Relaxed structures: Fm-3m Rh(111) on I4/mmm In(001)

5 cells of Rh(111) on 3 of In(001), with [1-21] along [110]; the film is strained by +4.6% and +0.6% in the plane and −1.2% along its normal. The learned potential PET-MAD placed the film on the substrate, for up to three pairs of terminations. DFT then relaxed up to 6 Å on each side of the interface, with the rest of the substrate held and the rest of the film rigid, and the same atoms of each slab alone.

The interface (In15Rh30), relaxed in r2SCAN+rVV10:
45
Lattice="3.307 3.307 0 -6.614 3.307 0 0 0 35.84" pbc="T T F"
In -3.306 3.306 6.824
In 0.001 3.306 6.824
In -3.306 6.613 6.824
In -1.652 1.648 9.182
In -4.959 4.955 9.182
In -1.652 4.955 9.182
In 0 0 11.539
In -3.307 3.307 11.539
In 0 3.307 11.539
In -1.617 1.677 13.892
In -1.657 5 13.88
In -5.039 4.878 14.016
In 3.175 3.205 16.225
In -3.101 3.376 16.202
In 0.039 3.544 16.201
Rh -3.839 2.14 18.409
Rh -1.207 2.817 18.411
Rh 1.498 3.488 18.427
Rh -3.168 4.844 18.426
Rh 0.834 0.877 18.454
Rh -0.047 3.949 20.546
Rh -0.701 1.316 20.552
Rh 1.944 1.977 20.571
Rh -2.703 3.295 20.551
Rh -2.027 5.947 20.554
Rh -2.241 1.774 22.685
Rh 0.403 2.441 22.696
Rh 3.051 3.103 22.701
Rh -4.227 3.759 22.698
Rh -1.583 4.422 22.685
Rh 0.855 0.905 24.856
Rh -3.775 2.228 24.856
Rh -1.129 2.889 24.856
Rh 1.516 3.55 24.856
Rh -3.114 4.873 24.856
Rh -0.676 1.356 26.994
Rh 1.969 2.017 26.994
Rh -5.306 2.678 26.994
Rh -2.66 3.34 26.994
Rh -0.015 4.001 26.994
Rh -2.202 1.813 29.089
Rh 0.444 2.475 29.089
Rh 3.09 3.136 29.089
Rh -4.186 3.797 29.089
Rh -1.54 4.459 29.089

The strained slab of Fm-3m Rh(111) alone (Rh30), relaxed in r2SCAN+rVV10:
30
Lattice="3.307 3.307 0 -6.614 3.307 0 0 0 24" pbc="T T F"
Rh 0.812 0.856 6.695
Rh -3.817 2.178 6.695
Rh -1.172 2.84 6.695
Rh 1.474 3.501 6.695
Rh -3.156 4.824 6.695
Rh -0.705 1.322 8.787
Rh 1.94 1.983 8.787
Rh -2.69 3.306 8.787
Rh -0.044 3.968 8.787
Rh -2.028 5.952 8.787
Rh -2.236 1.786 10.923
Rh 0.41 2.448 10.923
Rh 3.055 3.109 10.923
Rh -4.22 3.771 10.923
Rh -1.574 4.432 10.923
Rh 0.855 0.907 13.088
Rh -3.774 2.229 13.088
Rh -1.129 2.891 13.088
Rh 1.517 3.552 13.088
Rh -3.113 4.875 13.088
Rh -0.676 1.358 15.226
Rh 1.97 2.019 15.226
Rh -5.306 2.68 15.226
Rh -2.66 3.342 15.226
Rh -0.014 4.003 15.226
Rh -2.201 1.815 17.321
Rh 0.445 2.477 17.321
Rh 3.09 3.138 17.321
Rh -4.185 3.799 17.321
Rh -1.54 4.461 17.321
